Relaxed crystal structures

Ca3SiO (Pnma), relaxed in r2SCAN:
{"group": "Pnma", "cell": {"a": 6.633, "b": 9.387, "c": 6.652}, "sites": [["Ca", "4c", 0.4981, 0.25, 0.0362], ["Ca", "8d", 0.2641, 0.0184, 0.7358], ["Si", "4c", 0.0063, 0.25, 0.999], ["O", "4b", 0, 0, 0.5]]}

Ca4LaBi3O (P4/mmm), relaxed in r2SCAN:
{"group": "P4/mmm", "cell": {"a": 4.726, "c": 11.599}, "sites": [["Ca", "2f", 0, 0.5, 0], ["Ca", "2g", 0, 0, 0.2284], ["La", "1d", 0.5, 0.5, 0.5], ["Bi", "2h", 0.5, 0.5, 0.2019], ["Bi", "1b", 0, 0, 0.5], ["O", "1a", 0, 0, 0]]}

Ca6CBi2O (Fm-3m), relaxed in r2SCAN:
{"group": "Fm-3m", "cell": {"a": 9.852}, "sites": [["Ca", "24e", 0.2517, 0, 0], ["Bi", "8c", 0.25, 0.25, 0.25], ["C", "4b", 0.5, 0.5, 0.5], ["O", "4a", 0, 0, 0]]}

Ca6CSb2O (Fm-3m), relaxed in r2SCAN:
{"group": "Fm-3m", "cell": {"a": 9.768}, "sites": [["Ca", "24e", 0.2514, 0, 0], ["Sb", "8c", 0.25, 0.25, 0.25], ["C", "4b", 0.5, 0.5, 0.5], ["O", "4a", 0, 0, 0]]}

Ca6Pb2ON (Fm-3m), relaxed in revTPSS:
{"group": "Fm-3m", "cell": {"a": 9.747}, "sites": [["Ca", "24e", 0.2522, 0, 0], ["Pb", "8c", 0.25, 0.25, 0.25], ["N", "4b", 0.5, 0.5, 0.5], ["O", "4a", 0, 0, 0]]}

Ca4Y2Pb2CO (P4/mmm), relaxed in revTPSS:
{"group": "P4/mmm", "cell": {"a": 4.889, "c": 9.765}, "sites": [["Ca", "2f", 0, 0.5, 0], ["Ca", "2g", 0, 0, 0.2461], ["Y", "2e", 0, 0.5, 0.5], ["Pb", "2h", 0.5, 0.5, 0.2529], ["C", "1b", 0, 0, 0.5], ["O", "1a", 0, 0, 0]]}

Ca4Sc2Pb2CO (P4/mmm), relaxed in r2SCAN:
{"group": "P4/mmm", "cell": {"a": 4.69, "c": 9.738}, "sites": [["Ca", "2f", 0, 0.5, 0], ["Ca", "2g", 0, 0, 0.2516], ["Sc", "2e", 0, 0.5, 0.5], ["Pb", "2h", 0.5, 0.5, 0.2615], ["C", "1b", 0, 0, 0.5], ["O", "1a", 0, 0, 0]]}

Ca4Tb2Pb2CO (P4/mmm), relaxed in r2SCAN:
{"group": "P4/mmm", "cell": {"a": 4.903, "c": 9.752}, "sites": [["Ca", "2f", 0, 0.5, 0], ["Ca", "2g", 0, 0, 0.2459], ["Tb", "2e", 0, 0.5, 0.5], ["Pb", "2h", 0.5, 0.5, 0.2511], ["C", "1b", 0, 0, 0.5], ["O", "1a", 0, 0, 0]]}

Ca4Tm2Pb2CO (P4/mmm), relaxed in revTPSS:
{"group": "P4/mmm", "cell": {"a": 4.831, "c": 9.752}, "sites": [["Ca", "2f", 0, 0.5, 0], ["Ca", "2g", 0, 0, 0.2479], ["Tm", "2e", 0, 0.5, 0.5], ["Pb", "2h", 0.5, 0.5, 0.2566], ["C", "1b", 0, 0, 0.5], ["O", "1a", 0, 0, 0]]}

Ca4Nd2Pb2CO (P4/mmm), relaxed in revTPSS:
{"group": "P4/mmm", "cell": {"a": 5.011, "c": 9.775}, "sites": [["Ca", "2f", 0, 0.5, 0], ["Ca", "2g", 0, 0, 0.2424], ["Nd", "2e", 0, 0.5, 0.5], ["Pb", "2h", 0.5, 0.5, 0.2479], ["C", "1b", 0, 0, 0.5], ["O", "1a", 0, 0, 0]]}

Ca5YPbCBiO (Pmmm), relaxed in revTPSS:
{"group": "Pmmm", "cell": {"a": 6.947, "b": 6.93, "c": 4.91}, "sites": [["Ca", "4y", 0.2548, 0.2457, 0], ["Ca", "1h", 0.5, 0.5, 0.5], ["Y", "1c", 0, 0, 0.5], ["Pb", "1d", 0.5, 0, 0.5], ["Bi", "1g", 0, 0.5, 0.5], ["C", "1a", 0, 0, 0], ["O", "1f", 0.5, 0.5, 0]]}

Ca4Nd2Sn2CO (P4/mmm), relaxed in r2SCAN:
{"group": "P4/mmm", "cell": {"a": 5.007, "c": 9.723}, "sites": [["Ca", "2f", 0, 0.5, 0], ["Ca", "2g", 0, 0, 0.2418], ["Nd", "2e", 0, 0.5, 0.5], ["Sn", "2h", 0.5, 0.5, 0.246], ["C", "1b", 0, 0, 0.5], ["O", "1a", 0, 0, 0]]}

Ca4Nd2Pb2CO (P4/mmm), relaxed in r2SCAN:
{"group": "P4/mmm", "cell": {"a": 5.023, "c": 9.772}, "sites": [["Ca", "2f", 0, 0.5, 0], ["Ca", "2g", 0, 0, 0.242], ["Nd", "2e", 0, 0.5, 0.5], ["Pb", "2h", 0.5, 0.5, 0.2455], ["C", "1b", 0, 0, 0.5], ["O", "1a", 0, 0, 0]]}
